Relaxed crystal structures

Tl2ZnTe2 (C2/c), relaxed in r2SCAN+rVV10:
{"group": "I2/a", "cell": {"a": 6.82, "b": 13.658, "c": 7.003, "beta": 99.28}, "sites": [["Tl", "8f", -0.0277, 0.3568, 0.1699], ["Zn", "4e", 0.25, -0.0039, 0], ["Te", "8f", 0.0379, 0.1107, 0.2034]]}
